Relaxed surfaces of CsS4Nb4Ta26 (Fmmm)

Miller indices refer to the conventional cell with roughly a = 9.9 Å, b = 4.7 Å, c = 58.3 Å. A slab's termination, or an adsorbate's site, needn't be the most stable one. Unless it was free, the lattice is the bulk crystal's, which may come from another functional.

A (319) slab (5 Cs, 20 Nb, 20 S and 130 Ta atoms), relaxed in r2SCAN with the first 76 atoms held:
175
Lattice="8.6038 0 0 -0.4976 31.3801 0 0 0 30.1026" pbc="T T F"
Nb 2.202 0.936 12.513
Nb 5.043 0.95 12.48
Ta 7.924 1.116 12.57
Ta 0 18.614 12.597
Ta 2.854 18.602 12.572
Ta 5.75 18.587 12.607
Ta 1.007 15.926 12.932
Ta 3.884 15.921 12.943
Ta 6.747 15.909 12.932
S -0.26 30.33 12.996
S 2.796 30.23 13.23
Ta 4.89 13.245 13.283
Ta 2.017 13.26 13.282
Ta 7.764 13.255 13.295
Ta 0.161 10.586 13.629
Ta 3.034 10.596 13.641
Ta 5.907 10.581 13.643
S 4.631 24.991 13.694
S 7.687 24.891 13.929
Ta 1.177 7.932 13.993
Ta 4.041 7.92 13.981
Ta 6.917 7.915 13.992
Ta 7.924 5.227 14.327
Ta 2.174 5.254 14.318
Ta 5.07 5.239 14.353
Ta 0 22.725 14.355
Nb 2.881 22.891 14.445
Nb 5.723 22.905 14.412
Ta 6.068 2.548 14.672
Ta 0.352 2.603 14.726
Ta 3.179 2.625 14.675
Ta 3.859 20.161 14.719
Cs 1.857 27.072 14.722
Ta 1.032 20.139 14.77
Ta 6.747 20.216 14.772
Nb 6.595 31.239 15.033
Nb 0.832 31.253 15
Ta 4.211 0.039 15.09
Ta 2.037 17.51 15.127
Ta 4.89 17.537 15.117
Ta 7.744 17.525 15.092
Ta 0.17 14.844 15.463
Ta 3.034 14.832 15.452
Ta 5.897 14.849 15.452
S 4.631 29.253 15.516
Ta 1.177 12.168 15.803
Ta 4.05 12.178 15.815
Ta 6.908 12.183 15.802
S 7.687 29.153 15.75
Ta 5.051 9.509 16.149
Ta 2.194 9.504 16.163
Ta 7.924 9.519 16.161
S 0.917 23.914 16.214
S 3.973 23.814 16.449
Ta 0.327 6.843 16.501
Ta 3.204 6.838 16.512
Ta 6.068 6.855 16.513
Ta 4.211 4.15 16.847
Ta 7.065 4.177 16.838
Ta 1.357 4.162 16.873
Ta 4.89 21.648 16.875
Nb 2.009 21.828 16.932
Nb 7.772 21.814 16.965
Ta 2.354 1.471 17.192
Ta 5.243 1.526 17.246
Ta 8.07 1.548 17.195
Ta 0.145 19.084 17.239
Cs 6.747 25.995 17.242
Ta 3.034 19.139 17.292
Ta 5.922 19.062 17.29
Nb 5.723 30.176 17.52
Ta 4.031 16.448 17.612
Ta 6.927 16.433 17.647
Ta 1.177 16.46 17.637
Nb 2.881 30.162 17.553
Ta 0 30.342 17.61
S 5.96 24.859 7.103
S 1.091 3.574 8.295
Ta 7.218 24.349 9.023
Nb 4.523 24.426 8.999
Nb 1.604 24.467 9.473
Ta 7.66 4.635 9.824
Ta 0.01 22.078 9.792
Ta 2.847 22.112 9.758
Ta 4.805 4.836 9.93
Ta 2.014 5.138 9.917
Ta 5.699 22.13 9.871
Cs 1.081 29.107 9.93
Nb 0.107 2.151 10.042
Ta 2.901 2.577 9.981
Nb 5.898 2.157 10.181
Ta 0.998 19.519 10.2
Ta 6.733 19.521 10.184
Ta 3.866 19.557 10.205
S 7.299 0.107 10.293
S 3.844 0.391 10.253
Ta 1.955 16.926 10.54
Ta 4.815 16.947 10.545
S 3.309 26.012 10.453
Ta 7.675 16.94 10.556
S -0.39 25.824 10.676
Ta 0.077 14.289 10.897
Ta 2.943 14.296 10.894
Ta 5.81 14.301 10.888
Ta 1.082 11.64 11.242
Ta 6.803 11.647 11.245
Ta 3.948 11.651 11.242
Ta 2.015 9.011 11.527
Ta 4.894 9.033 11.523
Ta 7.771 9.035 11.543
Ta 0.272 6.361 11.8
Ta 6.049 6.393 11.839
Nb 0.789 23.851 11.85
Ta 3.668 23.867 11.774
Ta 3.22 6.447 11.946
Nb 6.548 23.9 11.879
Ta 1.172 3.673 12.188
Ta 6.894 3.715 12.21
Ta 7.604 21.205 12.236
Cs 5.687 28.106 12.235
Ta 4.047 3.693 12.25
Ta 1.885 21.233 12.29
Ta 4.745 21.225 12.298
Ta 2.143 13.776 17.928
Ta 7.875 13.778 17.939
Ta 5.015 13.783 17.956
Ta 0.264 11.134 18.301
Ta 3.133 11.127 18.286
Ta 6.001 11.126 18.292
Ta 1.256 8.482 18.633
Ta 4.13 8.479 18.638
Ta 6.992 8.482 18.648
S 0.524 28.149 18.8
S 4.14 28.243 18.755
Ta 2.242 5.85 18.992
Ta 5.108 5.832 18.977
Ta 7.981 5.843 18.986
S 0.284 22.499 19.189
S 5.465 22.681 19.18
Ta 0.38 3.204 19.311
Ta 3.248 3.203 19.298
Ta 6.116 3.212 19.311
Nb 6.949 20.662 19.266
Nb 4.101 20.664 19.431
Ta 1.305 20.358 19.459
Cs 2.68 25.013 19.556
Ta 4.208 0.574 19.708
Ta 7.084 0.594 19.657
Ta 5.018 18.007 19.734
Ta 7.893 18.01 19.714
Ta 1.34 0.606 19.761
Ta 2.139 17.824 19.801
Ta 3.132 15.295 19.994
Ta 0.202 15.36 19.998
Ta 5.973 15.395 20.025
Nb 2.14 29.599 20.008
Ta 6.954 12.725 20.345
Ta 1.231 12.729 20.354
Ta 4.089 12.691 20.354
Nb 7.835 29.594 20.385
Ta 5.153 29.659 20.422
Ta 2.181 10.1 20.701
Ta 5.071 10.093 20.715
Ta 7.919 10.109 20.714
Ta 6.054 7.442 21.038
Ta 0.332 7.482 21.03
Ta 3.206 7.464 21.037
S 3.099 19.476 21.271
Ta 1.258 4.823 21.417
Ta 4.149 4.795 21.41
Ta 7.011 4.813 21.409
Ta 5.302 2.249 21.674
Ta 8.151 2.324 21.701
Ta 2.432 2.396 21.716
S 6.444 28.977 22.272

A (111) slab (3 Cs, 12 Nb, 12 S and 78 Ta atoms), relaxed in r2SCAN with the first 37 atoms held:
105
Lattice="5.606 0 0 0.9498 28.9318 0 0 0 28.7645" pbc="T T F"
Ta 5.252 17.498 12.185
Ta 1.211 10.516 12.385
Ta 5.29 22.082 12.536
Ta 2.756 3.672 12.586
Ta 1.196 15.14 12.715
S 5.114 26.116 12.75
Ta 2.756 8.131 12.911
S 4.164 1.806 13.087
Ta 1.226 19.76 13.065
Ta 2.756 12.786 13.25
Nb 1.184 24.428 13.387
Ta 4.34 5.829 13.46
Ta 2.756 17.381 13.585
Ta 4.302 10.415 13.777
Ta 2.756 22.052 13.925
Nb 0.234 3.384 13.961
Ta 4.317 15.038 14.121
Ta 0.276 8.049 14.32
Ta 4.287 19.66 14.444
Cs 2.756 28.32 14.382
Ta 5.852 12.671 14.644
Ta 1.807 5.657 14.839
Nb 4.329 24.325 14.803
Ta 5.867 17.294 14.987
Ta 1.807 10.328 15.18
Ta 5.829 21.88 15.304
Nb 3.379 3.28 15.378
Ta 1.807 14.923 15.514
Ta 3.337 7.949 15.699
S 6.005 25.903 15.677
Ta 1.807 19.577 15.854
S 5.055 1.593 16.014
Ta 3.367 12.569 16.049
Ta 4.879 5.627 16.228
Ta 1.807 24.037 16.179
Ta 3.352 17.193 16.38
Ta 4.918 10.211 16.58
S 5.6 23.89 8.22
S 0.187 2.631 8.497
Ta 3.342 10.864 8.494
Ta 4.49 4.587 8.563
Ta 1.766 22.204 8.581
Ta 4.66 8.367 8.92
Ta 3.202 15.421 8.86
Ta 3.155 19.739 9.027
Ta 4.861 13.062 9.151
Nb 3.346 24.362 9.195
Ta 0.771 6.262 9.344
Ta 4.859 17.632 9.489
Ta 0.578 10.732 9.591
Nb 2.008 3.844 9.729
Ta 4.614 22.109 9.752
Ta 0.597 15.291 9.982
Ta 2.19 8.557 10.146
Cs 5.102 28.715 10.174
Ta 2.238 12.993 10.337
Ta 6.216 19.948 10.273
S 2.353 26.232 10.495
Ta 3.657 6.144 10.636
Nb 6.199 24.487 10.631
Ta 2.2 17.547 10.694
Nb 5.214 3.718 11.103
Ta 3.758 10.648 11.058
Ta 2.153 22.144 11.17
Ta 3.738 15.21 11.394
S 1.373 1.997 11.514
Ta 5.272 8.292 11.554
Ta 3.713 19.8 11.695
Ta 5.297 12.875 11.867
Ta 3.618 24.448 11.892
Ta 1.16 5.942 12.036
Ta 3.403 21.767 16.728
Ta 0.945 3.261 16.873
Ta 4.872 14.834 16.897
Ta 0.85 7.909 17.069
Ta 4.897 19.417 17.21
S 3.19 25.712 17.251
Ta 0.826 12.499 17.371
Ta 2.411 5.565 17.594
Ta 0.805 17.061 17.706
Nb 4.955 23.991 17.661
Nb 3.971 3.222 18.134
Ta 2.364 10.162 18.07
Ta 0.906 21.565 18.128
S 2.21 1.477 18.269
Ta 2.325 14.716 18.427
Ta 3.953 7.76 18.491
Ta 2.373 19.152 18.619
Cs 6.017 27.925 18.59
Ta 3.966 12.418 18.783
Ta 5.556 5.6 19.012
Nb 2.555 23.865 19.036
Ta 3.985 16.977 19.174
Ta 5.31 10.077 19.276
Ta 3.792 21.447 19.42
Nb 1.217 3.347 19.569
Ta 5.308 14.647 19.614
Ta 1.409 7.97 19.737
Ta 5.509 19.342 19.844
Ta 1.361 12.288 19.905
Ta 2.797 5.505 20.183
Ta 5.679 23.122 20.202
Ta 1.221 16.845 20.271
S 4.376 25.078 20.267
S 4.569 3.819 20.544

A (011) slab (5 Cs, 20 Nb, 20 S and 130 Ta atoms), relaxed in r2SCAN with the first 64 atoms held:
175
Lattice="10.2181 0 0 0 28.9474 0 0 0 27.8811" pbc="T T F"
Ta 1.679 8.974 11.918
Ta 5.109 8.953 11.919
Ta 8.539 8.974 11.918
Ta 0 6.633 12.105
Ta 3.372 6.704 12.099
Ta 6.847 6.704 12.099
Nb 1.725 4.309 12.291
Nb 8.493 4.309 12.291
Ta 5.109 4.496 12.276
S 3.564 2.678 12.421
S 6.654 2.678 12.421
Cs 0 0.368 12.606
S 3.564 27.006 12.79
S 6.654 27.006 12.79
Ta 5.109 25.187 12.936
Nb 1.725 25.374 12.921
Nb 8.493 25.374 12.921
Ta 3.372 22.979 13.112
Ta 6.847 22.979 13.112
Ta 0 23.05 13.107
Ta 1.679 20.709 13.294
Ta 5.109 20.73 13.292
Ta 8.539 20.709 13.294
Ta 0 18.382 13.48
Ta 3.414 18.397 13.479
Ta 6.805 18.397 13.479
Ta 1.712 16.091 13.663
Ta 5.109 16.078 13.664
Ta 8.506 16.091 13.663
Ta 0 13.789 13.847
Ta 3.397 13.776 13.848
Ta 6.821 13.776 13.848
Ta 1.696 11.47 14.033
Ta 5.109 11.485 14.032
Ta 8.523 11.47 14.033
Ta 0 9.137 14.219
Ta 3.43 9.158 14.218
Ta 6.788 9.158 14.218
Ta 5.109 6.817 14.405
Ta 1.737 6.888 14.399
Ta 8.481 6.888 14.399
Nb 3.384 4.493 14.591
Nb 6.834 4.493 14.591
Ta 0 4.68 14.576
S 1.545 2.862 14.721
S 8.674 2.862 14.721
Cs 5.109 0.552 14.906
S 1.545 27.19 15.091
S 8.674 27.19 15.091
Ta 0 25.371 15.236
Nb 3.384 25.558 15.221
Nb 6.834 25.558 15.221
Ta 1.737 23.163 15.413
Ta 5.109 23.234 15.407
Ta 8.481 23.163 15.413
Ta 0 20.914 15.593
Ta 3.43 20.893 15.594
Ta 6.788 20.893 15.594
Ta 1.696 18.581 15.779
Ta 5.109 18.566 15.78
Ta 8.523 18.581 15.779
Ta 0 16.262 15.965
Ta 3.397 16.275 15.964
Ta 6.821 16.275 15.964
S 6.545 26.247 8.033
Nb 1.904 24.469 8.348
Ta 5.055 24.446 8.412
Nb 8.442 24.658 8.477
Ta 3.397 22.28 8.575
Ta 6.869 22.441 8.593
Ta 0.004 22.467 8.579
Ta 1.673 20.169 8.785
Ta 5.134 20.161 8.826
Ta 8.542 20.199 8.805
Ta 3.411 17.928 8.985
Ta 6.831 17.94 8.993
Ta 10.209 17.946 8.994
Ta 1.705 15.666 9.175
Ta 5.113 15.661 9.164
Ta 8.512 15.665 9.163
Ta 0.001 13.413 9.343
Ta 3.412 13.387 9.354
Ta 6.803 13.395 9.352
Ta 1.688 11.115 9.539
Ta 5.11 11.121 9.544
Ta 8.531 11.121 9.542
S 1.735 26.597 9.645
Ta 0 8.869 9.719
Ta 3.416 8.851 9.709
Ta 6.802 8.852 9.709
S 1.676 2.697 9.833
S 8.537 2.7 9.824
Ta 1.728 6.628 9.822
Ta 8.489 6.63 9.82
Ta 5.108 6.615 9.863
Ta -0.001 4.417 10.033
Nb 3.332 4.444 10.045
Nb 6.885 4.448 10.044
Cs 5.202 0.093 10.145
S 8.698 26.725 10.517
Ta 0.099 24.992 10.577
Nb 3.407 25.011 10.553
Nb 6.82 25.069 10.567
Ta 1.736 22.707 10.834
Ta 5.119 22.73 10.842
Ta 8.516 22.748 10.837
Ta 3.406 20.427 11.027
Ta 6.827 20.447 11.015
Ta 0.004 20.462 11.013
Ta 1.705 18.147 11.196
Ta 5.112 18.146 11.19
Ta 8.515 18.162 11.205
Ta 3.411 15.858 11.371
Ta 6.809 15.865 11.372
Ta 10.217 15.865 11.372
Ta 1.702 13.574 11.554
Ta 5.109 13.569 11.558
Ta 8.516 13.578 11.553
Ta 0.001 11.285 11.746
Ta 3.4 11.281 11.742
Ta 6.818 11.284 11.743
Ta 1.701 13.997 16.141
Ta 5.108 14.002 16.141
Ta 8.518 13.997 16.141
Ta -0.001 11.709 16.314
Ta 3.401 11.719 16.311
Ta 6.818 11.719 16.312
Ta 1.696 9.414 16.494
Ta 5.109 9.416 16.484
Ta 8.522 9.413 16.494
Ta 0 7.075 16.676
Ta 3.37 7.143 16.688
Ta 6.848 7.143 16.688
S 3.582 3.093 16.791
S 6.635 3.096 16.788
Nb 1.781 4.811 17.014
Nb 8.439 4.809 17.013
Ta 5.108 4.942 17.066
Cs 0.062 0.931 17.399
Ta 4.942 25.538 17.476
Nb 1.772 25.623 17.517
Nb 8.442 25.571 17.486
S 6.662 27.245 17.48
Ta 3.349 23.233 17.641
Ta 6.81 23.282 17.644
Ta 0.015 23.179 17.662
Ta 1.71 20.952 17.811
Ta 5.122 21.001 17.782
Ta 8.498 20.973 17.809
Ta 3.429 18.721 17.974
Ta 6.79 18.733 17.976
Ta 10.21 18.713 17.99
Ta 1.694 16.467 18.17
Ta 5.11 16.459 18.173
Ta 8.525 16.465 18.17
Ta 3.409 14.195 18.347
Ta 6.809 14.197 18.345
Ta 0.001 14.205 18.354
S 3.375 27.155 18.445
Ta 1.694 11.931 18.524
Ta 5.109 11.946 18.524
Ta 8.525 11.931 18.524
Ta 0 9.712 18.701
Ta 3.401 9.719 18.711
Ta 6.817 9.72 18.71
Ta 5.111 7.571 18.913
Ta 1.694 7.505 18.959
Ta 8.524 7.503 18.959
S 10.191 25.2 19.133
Ta 0 5.271 19.164
Cs 5.139 1.139 19.35
Nb 3.408 5.501 19.288
Nb 6.811 5.497 19.285
S 1.801 3.684 19.534
S 8.42 3.68 19.533

A (311) slab (4 Cs, 16 Nb, 16 S and 104 Ta atoms), relaxed in r2SCAN with the first 53 atoms held:
140
Lattice="8.6038 0 0 1.8567 28.8878 0 0 0 27.1099" pbc="T T F"
Ta 3.204 10.551 11.47
Ta 6.068 10.566 11.465
Ta 8.931 10.551 11.458
Ta 3.194 15.182 11.677
Ta 6.068 15.168 11.684
Ta 8.941 15.181 11.692
Ta 3.214 19.808 11.923
Ta 6.068 19.83 11.905
Ta 8.922 19.81 11.885
Ta 6.068 24.296 12.117
Nb 3.186 24.484 12.108
Nb 8.949 24.482 12.144
Nb 1.33 3.495 12.483
Nb 7.092 3.494 12.519
Ta 4.211 3.682 12.51
Ta 4.211 8.148 12.722
Ta 1.357 8.168 12.742
Ta 7.065 8.17 12.704
Ta 1.338 12.797 12.936
Ta 4.211 12.81 12.943
Ta 7.084 12.796 12.95
Ta 1.347 17.427 13.169
Ta 4.211 17.412 13.162
Ta 7.074 17.427 13.157
Ta 7.099 22.017 13.408
Ta 9.926 22.02 13.353
Ta 4.211 22.09 13.384
S 6.985 26.059 13.445
S 5.128 1.801 13.665
S 10.041 26.047 13.7
Cs 4.211 28.368 13.682
S 8.184 1.788 13.92
Ta 2.354 5.758 13.98
Ta 5.243 5.828 14.011
Ta 8.07 5.831 13.956
Ta 2.354 10.436 14.203
Ta 5.218 10.421 14.196
Ta 8.095 10.421 14.208
Ta 2.354 15.038 14.421
Ta 5.228 15.051 14.429
Ta 8.085 15.052 14.414
Ta 2.354 19.7 14.642
Ta 5.208 19.68 14.623
Ta 8.104 19.678 14.66
Nb 8.077 24.354 14.845
Ta 2.354 24.166 14.855
Nb 5.235 24.352 14.881
Nb 6.22 3.365 15.221
Ta 0.498 3.552 15.247
Nb 3.379 3.364 15.257
Ta 3.352 8.04 15.442
Ta 6.248 8.038 15.479
Ta 9.101 8.018 15.46
Cs 0.868 1.815 6.844
S 8.209 24.107 7.233
S 2.712 4.681 7.525
S 6.741 3.994 7.642
Ta 6.813 6.353 8.539
Ta 4.067 6.3 8.722
Ta 1.022 6.046 8.754
Ta 6.821 10.627 8.887
Ta 1.075 10.76 8.921
Ta 3.961 10.766 8.928
Ta 6.827 15.2 9.135
Ta 3.948 15.26 9.143
Ta 1.085 15.413 9.151
Ta 9.507 24.007 9.202
Nb 6.822 24.125 9.233
Ta 9.663 20.032 9.315
Ta 3.911 19.778 9.351
Ta 6.848 19.816 9.36
Nb 5.211 3.887 9.615
Nb 3.919 24.235 9.594
Ta 7.961 3.952 9.782
Nb 2.29 3.742 9.932
Ta 2.332 8.365 9.936
Ta 5.236 8.419 10.01
Ta 8.1 8.385 10
Ta 5.202 12.939 10.186
Ta 8.071 12.926 10.18
Ta 2.33 12.955 10.165
S 1.925 25.871 10.324
S 5.563 25.977 10.287
Ta 5.207 17.548 10.389
Ta 8.06 17.531 10.396
Ta 2.322 17.578 10.39
S 3.971 2.009 10.485
S 0.504 1.976 10.557
Ta 5.171 22.081 10.623
Ta 2.32 22.123 10.669
Ta 8.027 22.141 10.716
Cs 8.246 28.454 11.135
Ta 6.079 5.967 11.241
Ta 3.222 5.988 11.251
Ta 8.949 5.976 11.339
Ta 3.323 12.654 15.639
Ta 9.059 12.669 15.642
Ta 6.196 12.654 15.657
Ta 6.18 17.222 15.832
Ta 3.31 17.265 15.861
Ta 9.059 17.272 15.864
Ta 6.222 21.857 16.048
Ta 3.37 21.844 16.098
Ta 9.102 21.895 16.104
Cs 8.9 28.284 16.408
Ta 7.168 5.811 16.635
Ta 4.27 5.699 16.695
S 2.977 25.886 16.656
Ta 1.42 5.746 16.756
S 6.443 25.631 16.772
S 4.671 1.978 17.034
Ta 1.344 10.307 16.973
Ta 4.225 10.268 16.972
Ta 7.096 10.302 16.963
S 1.027 1.847 17.09
Ta 1.309 14.89 17.146
Ta 4.201 14.866 17.19
Ta 7.081 14.896 17.179
Ta 6.995 19.368 17.252
Ta 4.181 19.431 17.38
Ta 1.367 19.49 17.394
Nb 4.374 24.009 17.461
Nb 1.573 24.058 17.598
Nb 2.692 3.543 17.76
Ta 7.379 23.68 17.805
Nb 8.311 3.784 17.934
Ta 5.688 3.932 18.04
Ta 8.361 8.024 18.038
Ta 2.654 8.072 18.013
Ta 5.532 7.859 18.053
Ta 5.477 12.42 18.213
Ta 2.597 12.621 18.192
Ta 8.324 12.565 18.213
Ta 2.572 17.038 18.408
Ta 5.475 17.023 18.408
Ta 8.358 17.257 18.453
Ta 5.481 21.57 18.613
Ta 8.269 21.292 18.745
Ta 2.629 21.786 18.656
S 9.176 23.327 19.718

A (315) slab (4 Cs, 16 Nb, 16 S and 104 Ta atoms), relaxed in r2SCAN with the first 55 atoms held:
140
Lattice="8.6038 0 0 0.6795 29.6575 0 0 0 26.84" pbc="T T F"
Ta 2.184 15.836 11.424
Ta 5.061 15.834 11.436
Ta 7.924 15.82 11.426
Ta 1.177 22.779 11.67
Nb 4.058 22.957 11.731
Nb 6.9 22.966 11.696
S 5.808 29.409 11.705
Ta 7.065 6.188 11.936
Ta 1.357 6.18 11.973
Ta 4.211 6.164 11.95
S 8.864 29.35 11.953
Ta 0.337 13.266 12.236
Ta 3.194 13.269 12.221
Ta 6.068 13.255 12.225
Ta 2.209 20.301 12.519
Ta 5.036 20.314 12.465
Ta 7.924 20.377 12.508
Ta 2.354 3.583 12.746
Ta 8.07 3.659 12.735
Ta 5.243 3.646 12.789
Ta 1.338 10.693 13.018
Ta 4.211 10.705 13.028
Ta 7.084 10.69 13.032
Ta 3.214 17.771 13.317
Ta 6.068 17.796 13.304
Ta 8.922 17.78 13.28
S 2.094 24.267 13.301
Nb 6.22 1.002 13.523
S 5.15 24.208 13.549
Nb 3.379 0.994 13.558
Ta 0.498 1.18 13.584
Ta 2.354 8.139 13.827
Ta 5.218 8.126 13.818
Ta 8.095 8.123 13.83
Cs 7.924 26.492 13.96
Ta 1.347 15.201 14.102
Ta 4.211 15.187 14.093
Ta 7.074 15.203 14.09
Ta 6.068 22.146 14.337
Nb 3.186 22.333 14.362
Nb 8.949 22.324 14.397
S 2.094 28.776 14.371
Ta 0.498 5.531 14.617
Ta 6.248 5.547 14.64
Ta 3.352 5.555 14.603
S 5.15 28.717 14.619
Ta 2.354 12.622 14.892
Ta 5.228 12.633 14.902
Ta 8.085 12.636 14.888
Ta 1.323 19.681 15.131
Ta 4.211 19.744 15.175
Ta 7.099 19.668 15.185
Ta 7.245 2.949 15.412
Ta 4.356 3.025 15.402
Ta 1.529 3.013 15.455
S 3.368 23.235 6.874
Nb 4.96 2.807 8.387
Ta 7.571 2.929 8.362
S 3.696 0.679 8.538
Nb 1.97 2.477 8.508
S 0.042 0.77 8.716
Ta 1.19 9.297 8.755
Ta 6.928 9.328 8.753
Ta 4.06 9.383 8.758
Ta 4.667 22.99 8.819
Nb 1.978 23.075 8.85
Cs 7.041 27.823 8.799
Ta 3.074 16.32 8.967
Ta 5.94 16.35 8.975
Ta 8.803 16.354 8.975
Nb 7.683 23.128 9.236
Ta 5.102 6.922 9.342
Ta 7.984 6.866 9.335
Ta 2.249 6.872 9.352
Ta 1.25 13.91 9.616
Ta 4.125 13.9 9.623
Ta 6.986 13.914 9.615
Ta 8.851 20.824 9.829
Ta 6.003 20.841 9.894
Ta 3.12 20.885 9.934
Ta 0.415 4.292 10.096
Ta 3.253 4.325 10.075
S 0.708 24.775 10.128
Ta 6.108 4.424 10.186
S 5.684 24.689 10.214
Ta 2.304 11.325 10.359
Ta 5.176 11.334 10.378
Ta 8.046 11.329 10.37
Ta 4.184 18.346 10.611
Ta 1.305 18.359 10.64
Ta 7.06 18.352 10.651
Nb 6.996 1.708 10.847
Ta 4.138 1.754 10.812
Nb 1.222 1.659 10.864
Ta 0.351 8.744 11.222
Ta 3.22 8.751 11.223
Ta 6.084 8.764 11.222
Cs 3.131 27.095 11.352
Ta 0.463 10.081 15.619
Ta 3.322 10.075 15.626
Ta 6.193 10.081 15.619
Ta 2.301 17.076 15.867
Ta 5.189 17.117 15.899
Ta 8.055 17.118 15.899
Nb 2.618 0.424 16.128
Nb 8.436 0.512 16.328
Ta 5.489 0.573 16.311
Ta 1.367 7.476 16.476
Ta 4.238 7.509 16.471
Ta 7.113 7.553 16.469
S 1.498 23.349 16.458
S 6.635 23.509 16.474
Cs 4.034 25.922 16.601
Ta 0.364 14.534 16.727
Ta 3.227 14.505 16.728
Ta 6.119 14.544 16.765
Nb 8.132 21.55 16.877
Ta 2.465 21.267 17.119
Nb 5.27 21.569 17.054
Ta 5.274 4.992 17.227
Ta 8.115 5.024 17.24
S 7.552 28.527 17.239
Ta 2.458 4.902 17.266
Ta 1.416 11.952 17.492
Ta 4.275 11.958 17.493
Ta 7.147 11.96 17.485
Ta 6.139 19.028 17.745
Ta 9.017 18.983 17.737
Ta 3.267 18.792 17.812
Ta 3.591 2.348 17.872
Ta 0.61 2.64 17.938
Ta 6.389 2.718 17.96
Ta 2.475 9.483 18.086
Ta 5.341 9.53 18.088
Ta 8.23 9.556 18.101
Ta 1.423 16.463 18.341
S 1.745 0.536 18.422
Ta 4.346 16.355 18.353
Ta 7.177 16.616 18.383
S 4.209 20.665 19.039

A (313) slab (4 Cs, 16 Nb, 16 S and 104 Ta atoms), relaxed in r2SCAN with the first 51 atoms held:
140
Lattice="8.6038 0 0 -3.0338 29.1466 0 0 0 26.9801" pbc="T T F"
S 4.471 0.343 11.557
Ta 0.498 11.408 11.62
Ta 3.371 11.394 11.625
Ta 6.228 11.396 11.611
Ta 2.354 22.921 11.876
Nb -0.527 23.109 11.885
Nb 5.235 23.104 11.92
Ta 7.245 4.29 11.99
Ta 1.529 4.356 12.028
Ta 4.356 4.364 11.973
Ta 0.498 15.969 12.27
Ta 3.361 15.985 12.266
Ta 6.238 15.983 12.278
Ta 1.504 8.912 12.643
Ta 4.381 8.91 12.654
Ta 7.245 8.926 12.651
Ta 3.386 20.531 12.948
Ta 6.213 20.538 12.893
Ta 0.498 20.605 12.93
Nb 2.507 1.791 13
Nb 8.269 1.786 13.036
Ta 5.388 1.974 13.044
Ta -1.359 13.487 13.3
Ta 1.514 13.499 13.31
Ta 4.371 13.501 13.295
S 3.271 24.552 13.364
S -2.276 24.516 13.616
Ta -0.362 6.424 13.659
Ta 2.534 6.419 13.697
Ta 5.388 6.401 13.675
Cs 0.498 26.827 13.817
Ta 1.495 18.09 13.937
Ta -1.359 18.107 13.959
Ta 4.391 18.084 13.975
S 3.271 29.139 14.017
Ta -0.342 11.007 14.339
Ta 2.515 11.009 14.324
Ta 5.388 11.021 14.333
S -2.276 29.103 14.27
Ta -1.359 22.534 14.589
Nb 1.522 22.717 14.634
Nb 4.364 22.722 14.598
Ta 3.531 3.903 14.703
Ta 0.643 3.978 14.686
Ta 6.42 3.97 14.741
Ta -0.352 15.598 14.979
Ta 2.525 15.596 14.991
Ta 5.388 15.582 14.983
Ta 0.668 8.524 15.368
Ta 3.531 8.54 15.364
Ta 6.395 8.525 15.356
Cs 1.234 3.5 5.918
S 4.503 23.049 6.994
S 3.851 3.078 8.17
S 7.319 2.902 8.282
Ta 4.216 7.198 8.534
Ta 1.365 7.26 8.482
Ta 7.088 7.346 8.515
Ta 0.325 18.604 8.771
Ta 3.234 18.68 8.777
Ta 6.08 18.778 8.771
Nb 3.119 22.939 8.985
Ta 5.801 22.857 8.958
Ta 1.248 11.833 9.103
Ta 4.123 11.756 9.115
Ta 6.984 11.823 9.103
Ta 5.309 4.746 9.305
Ta -0.436 4.977 9.301
Ta 2.401 4.832 9.368
Nb 0.218 23.05 9.366
Ta 1.464 16.337 9.604
Ta -1.433 16.372 9.606
Ta 4.318 16.36 9.603
Ta 2.506 9.349 9.944
Ta 5.374 9.322 9.94
Ta -0.357 9.363 9.976
Ta 1.497 20.801 10.219
S -1.795 24.627 10.232
S 1.865 24.724 10.173
Ta 0.348 2.576 10.255
Ta -1.362 20.846 10.252
Ta 4.359 20.852 10.319
Nb 3.295 2.222 10.397
Nb 6.107 2.245 10.353
Ta 5.343 13.887 10.546
Ta -0.388 13.879 10.563
Ta 2.483 13.872 10.58
S 1.298 0.56 11.041
Ta 6.281 6.824 11.039
Ta 0.554 6.887 11.049
Ta 3.402 6.851 11.032
Cs 4.375 27.151 11.18
Ta -0.453 18.412 11.332
Ta 2.413 18.41 11.312
Ta 5.292 18.403 11.317
Ta -0.316 20.12 15.609
Ta 2.534 20.129 15.566
Ta 5.407 20.162 15.622
Nb 4.675 1.465 15.723
Ta 1.758 1.539 15.799
Nb 7.499 1.512 15.757
Ta 3.483 13.104 15.949
Ta 6.347 13.108 15.949
Ta 0.613 13.111 15.952
Ta 1.534 6.093 16.391
Ta 4.377 6.092 16.397
Ta 7.242 6.143 16.386
S -0.705 24.08 16.512
Cs 5.187 26.526 16.512
Ta 3.353 17.539 16.577
S 2.747 23.828 16.624
Ta 0.525 17.622 16.674
Ta 6.297 17.657 16.698
Ta 1.516 10.614 17.039
Ta 7.262 10.628 17.049
Ta 4.38 10.639 17.054
Nb 0.687 22.146 17.173
Nb -2.125 22.18 17.311
Ta 2.663 3.688 17.4
Ta 5.501 3.68 17.381
Ta -0.203 3.921 17.402
S 2.77 28.997 17.39
Ta 3.686 21.799 17.479
Ta -1.288 15.14 17.619
Ta 4.46 15.161 17.632
S -0.863 28.888 17.583
Ta 1.589 15.127 17.65
Ta 2.784 8.142 17.883
Ta -0.072 8.204 17.895
Ta 5.64 8.218 17.872
Ta 1.779 19.641 18.099
Ta -1.069 19.833 18.145
Nb 3.915 1.394 18.194
Ta 4.563 19.332 18.191
Nb 0.893 1.693 18.372
Ta 6.905 1.753 18.433
Ta 2.623 12.73 18.467
Ta -0.231 12.806 18.477
Ta 5.485 12.806 18.467
S 5.487 21.263 19.358
